Monoclinic Rb4K2AsP from first principles

Rb4K2AsP was derived from Rb2KAs (P63/mmc; itself a constructed crystal) by replacing 50% of the As by P in an ordered pattern.

Method
VASP relaxed the cell in HSE06, with PBE PAW potentials (P, K_sv, As, Rb_sv), a 450 eV cutoff, Gaussian smearing of 0.1 eV, 25% exact exchange screened at 0.2 1/Å, and energies, forces and stresses corrected to twice the k-points along each axis by r2SCAN's change. A copy was also relaxed with r2SCAN (VASP), the machine-learned potential MACE-MPA-0 and PBEsol (VASP).

Computing times, on virtual CPUs of a shared Intel Xeon server
Method | k-points | One run
HSE06 (VASP) | 2×2×2 | 17 min on 16 CPUs
PBEsol (VASP) | 6×6×6 | 4.3 min on 16 CPUs
r2SCAN (VASP) | 6×6×6 | 7.5 min on 16 CPUs
HSEsol (VASP) | 3×3×3 | 35 min on 16 CPUs
MACE-MPA-0 | n/a | under 1 s on 1 CPU
One run is the wall time to compute the 16-atom cell from scratch, at fixed geometry with those k-points, plus any analysis of its bands, orbitals and charges, which differs between methods. Semilocal runs correct the energies, forces and stresses of HSE06 (VASP) for a coarse k-mesh, and a single run's time leaves them out.

The formation energy's elemental references include orthorhombic P. The HSE06 k-mesh is coarse, which can put its gap about 0.1 eV off. The density of states is a broadened average over interpolated bands, and can be 20% or more from the value at the Fermi level itself.

Properties
Property | HSE06 | r2SCAN | MACE-MPA-0 | PBEsol
Band gap (eV) | 0.54 | 0.35 | n/a | 0.00
Formation energy (eV/atom) | −0.262 | −0.375 | −0.237 | −0.245
Volume per atom (Å³) | 39.88 | 39.55 | 40.31 | 38.47
Bulk modulus (GPa) | n/a | n/a | 15 | n/a
Density of states within 0.4 eV of E_F (states/eV per atom) | n/a | n/a | n/a | 0.75

In HSE06 the gap is indirect; the valence edge is mainly P p and As p.

Stability
At 0 K, MACE-MPA-0 finds no imaginary vibration in a supercell of 32 atoms.

Structure
Monoclinic, C2/m (No. 12), with a = 23.819 Å, b = 5.841 Å, c = 10.133 Å, β = 115.1°
K 4i (0.1246, 0, 0.1206), 4i (0.3746, 0, 0.3700)
P 4i (0.1255, 0, 0.7924)
As 4i (0.6245, 0, 0.2919)
Rb 4i (0.7105, 0, 0.0438), 4i (0.2075, 0, 0.5411), 4i (0.4576, 0, 0.1252), 4i (0.0397, 0, 0.3738)